Relaxed structures: Tl(0001) on CaSnO3(001) (orthorhombic perovskite structure)

The metal film is strained to fit the substrate, and the learned potential PET-MAD placed it. DFT then relaxed the substrate's upper half and the film's two nearest planes, with the rest of the film rigid.

The interface (24 Ca, 72 O, 24 Sn and 56 Tl atoms), relaxed in r2SCAN+rVV10:
176
Lattice="5.6703 0 0 0 23.6097 0 0 0 32.4251" pbc="T T F"
O 4.706 0.075 5.5
O 4.706 3.852 5.5
O 4.706 7.945 5.5
O 4.706 11.722 5.5
O 4.706 15.815 5.5
O 4.706 19.592 5.5
O 2.537 5.899 5.723
O 2.537 13.768 5.723
O 2.537 21.638 5.723
Ca 0.145 5.899 5.983
Ca 0.145 13.769 5.983
Ca 0.145 21.639 5.983
Ca 0.12 1.964 6.239
Ca 0.12 9.834 6.239
Ca 0.12 17.704 6.239
Sn 3.008 4.014 6.45
Sn 3.008 11.884 6.45
Sn 3.008 19.754 6.45
O 2.511 1.964 6.548
Sn 3.007 7.784 6.45
O 2.511 9.834 6.548
Sn 3.007 15.654 6.45
O 2.511 17.704 6.548
Sn 3.007 23.523 6.45
O 1.186 4.285 7.424
O 1.185 7.514 7.425
O 1.186 12.154 7.424
O 1.185 15.384 7.425
O 1.186 20.024 7.424
O 1.185 23.254 7.425
O 3.879 4.288 8.237
O 3.878 7.513 8.238
O 3.879 12.158 8.237
O 3.878 15.382 8.238
O 3.879 20.028 8.237
O 3.878 23.252 8.238
O 5.418 1.965 8.521
O 5.418 9.835 8.521
O 5.418 17.705 8.521
Sn 0.018 0.006 9.113
Sn 0.017 3.926 9.112
Sn 0.018 7.875 9.113
Sn 0.017 11.796 9.112
Sn 0.018 15.745 9.113
Sn 0.017 19.665 9.112
Ca 3.108 1.966 9.19
Ca 2.519 5.899 9.153
Ca 3.108 9.836 9.19
Ca 2.519 13.769 9.153
Ca 3.108 17.706 9.19
Ca 2.519 21.639 9.153
O 0.235 5.901 9.661
O 0.235 13.771 9.661
O 0.235 21.64 9.661
O 1.697 0.428 10.229
O 1.697 3.507 10.229
O 1.697 8.297 10.229
O 1.697 11.377 10.229
O 1.697 16.167 10.229
O 1.697 19.247 10.229
O 4.549 0.452 10.803
O 4.551 3.479 10.804
O 4.564 8.287 10.821
O 4.558 11.347 10.809
O 4.558 16.193 10.809
O 4.562 19.254 10.821
O 3.111 13.769 11.343
O 3.094 5.895 11.355
O 3.092 21.644 11.356
Ca 0.286 1.963 11.842
Sn 2.869 0.003 11.895
Sn 2.87 3.926 11.894
Ca 5.401 5.946 11.93
Sn 2.86 7.864 11.911
Ca 0.29 9.828 11.862
Sn 2.878 11.8 11.902
Ca 5.404 13.768 11.945
Sn 2.878 15.739 11.902
Ca 0.289 17.712 11.864
Sn 2.858 19.675 11.914
Ca 5.4 21.588 11.931
O 2.585 1.965 12.477
O 2.609 9.83 12.469
O 2.609 17.709 12.472
O 1.128 4.356 12.893
O 1.16 12.23 12.921
O 1.158 15.306 12.917
O 1.122 23.188 12.89
O 1.153 7.433 12.984
O 1.151 20.104 12.99
O 4.043 4.255 13.563
O 4.062 7.497 13.555
O 4.056 12.17 13.564
O 4.055 15.361 13.564
O 4.063 20.041 13.555
O 4.039 23.284 13.566
O 5.483 9.836 14.24
O 5.483 17.696 14.236
O 5.45 1.964 14.329
Sn 0.17 3.972 14.618
Sn 0.183 11.82 14.645
Sn 0.182 15.713 14.643
Sn 0.168 23.564 14.62
Ca 3.064 1.96 14.696
Sn 0.149 7.828 14.733
Ca 3.092 9.772 14.682
Ca 3.09 17.764 14.687
Sn 0.146 19.705 14.742
Ca 2.934 5.901 14.782
Ca 2.887 13.765 14.79
Ca 2.936 21.632 14.79
O 5.566 13.765 15.292
O 5.384 5.832 15.378
O 5.381 21.706 15.382
O 1.925 0.122 15.591
O 1.926 3.8 15.59
O 1.945 11.575 15.624
O 1.945 15.955 15.62
O 1.964 7.918 15.658
O 1.968 19.618 15.658
Tl 4.618 12.111 17.645
Tl 4.639 15.342 17.604
Tl 4.806 18.767 17.613
Tl 4.782 8.698 17.658
Tl 4.972 1.929 17.854
Tl 4.972 5.389 17.92
Tl 1.807 10.55 17.911
Tl 1.825 16.912 17.932
Tl 4.99 22.074 17.945
Tl 2.117 0.189 18.005
Tl 2.106 3.677 18.005
Tl 2.007 7.232 18.048
Tl 2.029 20.236 18.054
Tl 1.804 13.733 18.418
Tl 4.609 17.045 20.549
Tl 4.598 10.324 20.588
Tl 4.61 13.685 20.789
Tl 4.625 0.189 20.885
Tl 4.623 3.563 20.87
Tl 4.604 7.003 20.883
Tl 4.612 20.352 20.875
Tl 1.778 1.881 21.046
Tl 1.79 5.267 21.076
Tl 1.754 8.654 21.089
Tl 1.771 11.944 21.143
Tl 1.763 18.717 21.09
Tl 1.797 22.102 21.085
Tl 1.776 15.436 21.159
Tl 2.829 0.171 23.871
Tl 5.664 1.857 23.871
Tl 2.829 3.543 23.871
Tl 5.664 5.23 23.871
Tl 2.829 6.916 23.871
Tl 5.664 8.603 23.871
Tl 2.829 10.289 23.871
Tl 5.664 11.975 23.871
Tl 2.829 13.662 23.871
Tl 5.664 15.348 23.871
Tl 2.829 17.035 23.871
Tl 5.664 18.721 23.871
Tl 2.829 20.407 23.871
Tl 5.664 22.094 23.871
Tl 4.719 0.171 26.63
Tl 1.884 1.857 26.63
Tl 4.719 3.543 26.63
Tl 1.884 5.23 26.63
Tl 4.719 6.916 26.63
Tl 1.884 8.603 26.63
Tl 4.719 10.289 26.63
Tl 1.884 11.975 26.63
Tl 4.719 13.662 26.63
Tl 1.884 15.348 26.63
Tl 4.719 17.035 26.63
Tl 1.884 18.721 26.63
Tl 4.719 20.407 26.63
Tl 1.884 22.094 26.63

The strained film alone (56 Tl atoms), relaxed in r2SCAN+rVV10:
56
Lattice="5.6703 0 0 0 23.6097 0 0 0 32.4251" pbc="T T F"
Tl 4.815 8.679 17.545
Tl 4.723 12.06 17.522
Tl 4.729 15.383 17.478
Tl 4.823 18.756 17.543
Tl 4.945 1.91 17.7
Tl 4.921 5.336 17.72
Tl 4.922 22.099 17.714
Tl 2.041 7.044 18.342
Tl 1.915 10.384 18.282
Tl 1.889 13.723 18.31
Tl 1.923 17.057 18.291
Tl 2.048 20.398 18.343
Tl 2.09 0.203 18.381
Tl 2.09 3.623 18.376
Tl 4.616 10.339 20.578
Tl 4.618 13.688 20.642
Tl 4.624 17.03 20.568
Tl 4.639 6.992 20.746
Tl 4.644 20.376 20.743
Tl 4.659 0.175 20.775
Tl 4.659 3.584 20.774
Tl 1.811 1.889 21.193
Tl 1.797 5.3 21.174
Tl 1.784 8.689 21.191
Tl 1.771 12.016 21.181
Tl 1.776 15.366 21.187
Tl 1.791 18.694 21.191
Tl 1.798 22.082 21.172
Tl 2.829 0.171 23.871
Tl 5.664 1.857 23.871
Tl 2.829 3.543 23.871
Tl 5.664 5.23 23.871
Tl 2.829 6.916 23.871
Tl 5.664 8.603 23.871
Tl 2.829 10.289 23.871
Tl 5.664 11.975 23.871
Tl 2.829 13.662 23.871
Tl 5.664 15.348 23.871
Tl 2.829 17.035 23.871
Tl 5.664 18.721 23.871
Tl 2.829 20.407 23.871
Tl 5.664 22.094 23.871
Tl 4.719 0.171 26.63
Tl 1.884 1.857 26.63
Tl 4.719 3.543 26.63
Tl 1.884 5.23 26.63
Tl 4.719 6.916 26.63
Tl 1.884 8.603 26.63
Tl 4.719 10.289 26.63
Tl 1.884 11.975 26.63
Tl 4.719 13.662 26.63
Tl 1.884 15.348 26.63
Tl 4.719 17.035 26.63
Tl 1.884 18.721 26.63
Tl 4.719 20.407 26.63
Tl 1.884 22.094 26.63

The substrate's slab alone (24 Ca, 72 O and 24 Sn atoms), relaxed in r2SCAN+rVV10:
120
Lattice="5.6703 0 0 0 23.6097 0 0 0 32.4251" pbc="T T F"
O 4.706 0.075 5.5
O 4.706 3.852 5.5
O 4.706 7.945 5.5
O 4.706 11.722 5.5
O 4.706 15.815 5.5
O 4.706 19.592 5.5
O 2.537 5.899 5.722
O 2.537 13.768 5.722
O 2.537 21.638 5.722
Ca 0.145 5.899 5.983
Ca 0.145 13.769 5.983
Ca 0.145 21.639 5.983
Ca 0.12 1.964 6.239
Ca 0.12 9.834 6.239
Ca 0.12 17.704 6.239
Sn 3.008 4.014 6.45
Sn 3.008 11.884 6.45
Sn 3.008 19.754 6.45
O 2.511 1.964 6.548
Sn 3.007 7.784 6.45
O 2.511 9.834 6.548
Sn 3.007 15.654 6.45
O 2.511 17.704 6.548
Sn 3.007 23.523 6.45
O 1.186 4.285 7.424
O 1.185 7.514 7.425
O 1.186 12.154 7.424
O 1.185 15.384 7.425
O 1.186 20.024 7.424
O 1.185 23.254 7.425
O 3.879 4.288 8.237
O 3.878 7.513 8.238
O 3.879 12.158 8.237
O 3.878 15.382 8.238
O 3.879 20.028 8.237
O 3.878 23.252 8.238
O 5.418 1.965 8.521
O 5.418 9.835 8.521
O 5.418 17.705 8.521
Sn 0.018 0.006 9.113
Sn 0.017 3.926 9.112
Sn 0.018 7.875 9.113
Sn 0.017 11.796 9.112
Sn 0.018 15.745 9.113
Sn 0.017 19.665 9.112
Ca 3.108 1.966 9.19
Ca 2.519 5.899 9.153
Ca 3.108 9.836 9.19
Ca 2.519 13.769 9.153
Ca 3.108 17.706 9.19
Ca 2.519 21.639 9.153
O 0.235 5.901 9.661
O 0.235 13.771 9.661
O 0.235 21.64 9.661
O 1.697 0.428 10.229
O 1.697 3.507 10.229
O 1.697 8.297 10.229
O 1.697 11.377 10.229
O 1.697 16.167 10.229
O 1.697 19.247 10.229
O 4.533 0.441 10.815
O 4.533 3.491 10.815
O 4.533 8.311 10.815
O 4.533 11.361 10.815
O 4.533 16.181 10.815
O 4.533 19.231 10.815
O 3.076 5.901 11.375
O 3.076 13.771 11.375
O 3.076 21.641 11.375
Ca 0.279 1.966 11.85
Ca 0.279 9.836 11.85
Ca 0.279 17.706 11.85
Sn 2.857 0.007 11.928
Sn 2.857 3.925 11.928
Ca 5.359 5.901 11.891
Sn 2.857 7.877 11.928
Sn 2.857 11.795 11.928
Ca 5.359 13.771 11.891
Sn 2.857 15.747 11.928
Sn 2.857 19.665 11.928
Ca 5.359 21.641 11.891
O 2.583 1.966 12.524
O 2.583 9.836 12.524
O 2.583 17.706 12.524
O 1.049 4.291 12.804
O 1.049 7.511 12.804
O 1.049 12.161 12.804
O 1.049 15.381 12.804
O 1.049 20.031 12.804
O 1.049 23.251 12.804
O 4.028 4.288 13.614
O 4.027 7.514 13.614
O 4.028 12.158 13.614
O 4.027 15.384 13.614
O 4.028 20.028 13.614
O 4.027 23.254 13.614
O 5.349 1.966 14.498
O 5.349 9.836 14.498
O 5.349 17.706 14.498
Sn 0.178 4.016 14.592
Sn 0.178 7.786 14.591
Sn 0.178 11.886 14.592
Sn 0.178 15.656 14.591
Sn 0.178 19.756 14.592
Sn 0.178 23.526 14.591
Ca 2.961 1.966 14.803
Ca 2.961 9.836 14.803
Ca 2.961 17.706 14.803
Ca 2.986 5.901 15.055
Ca 2.986 13.771 15.055
Ca 2.986 21.641 15.055
O 5.378 5.901 15.319
O 5.378 13.771 15.319
O 5.378 21.641 15.319
O 1.878 0.077 15.54
O 1.878 3.854 15.54
O 1.878 7.947 15.54
O 1.878 11.724 15.54
O 1.878 15.817 15.54
O 1.878 19.594 15.54

The strained film alone (56 Tl atoms), relaxed in r2SCAN+rVV10:
56
Lattice="5.6703 0 0 0 23.6097 0 0 0 32.4251" pbc="T T F"
Tl 2.978 0.18 17.346
Tl 0.142 1.867 17.346
Tl 2.978 3.553 17.346
Tl 0.142 5.24 17.346
Tl 2.978 6.926 17.346
Tl 0.142 8.612 17.346
Tl 2.978 10.299 17.346
Tl 0.142 11.985 17.346
Tl 2.978 13.672 17.346
Tl 0.142 15.358 17.346
Tl 2.978 17.044 17.346
Tl 0.142 18.731 17.346
Tl 2.978 20.417 17.346
Tl 0.142 22.104 17.346
Tl 4.831 0.181 20.228
Tl 1.996 1.867 20.228
Tl 4.831 3.554 20.228
Tl 1.996 5.24 20.228
Tl 4.831 6.927 20.228
Tl 1.996 8.613 20.228
Tl 4.831 10.299 20.228
Tl 1.996 11.986 20.228
Tl 4.831 13.672 20.228
Tl 1.996 15.359 20.228
Tl 4.831 17.045 20.228
Tl 1.996 18.731 20.228
Tl 4.831 20.418 20.228
Tl 1.996 22.104 20.228
Tl 2.942 0.18 23.085
Tl 0.107 1.866 23.085
Tl 2.942 3.552 23.085
Tl 0.107 5.239 23.085
Tl 2.942 6.925 23.085
Tl 0.107 8.612 23.085
Tl 2.942 10.298 23.085
Tl 0.107 11.984 23.085
Tl 2.942 13.671 23.085
Tl 0.107 15.357 23.085
Tl 2.942 17.044 23.085
Tl 0.107 18.73 23.085
Tl 2.942 20.416 23.085
Tl 0.107 22.103 23.085
Tl 4.832 0.18 25.843
Tl 1.997 1.866 25.843
Tl 4.832 3.552 25.843
Tl 1.997 5.239 25.843
Tl 4.832 6.925 25.843
Tl 1.997 8.612 25.843
Tl 4.832 10.298 25.843
Tl 1.997 11.984 25.843
Tl 4.832 13.671 25.843
Tl 1.997 15.357 25.843
Tl 4.832 17.044 25.843
Tl 1.997 18.73 25.843
Tl 4.832 20.416 25.843
Tl 1.997 22.103 25.843
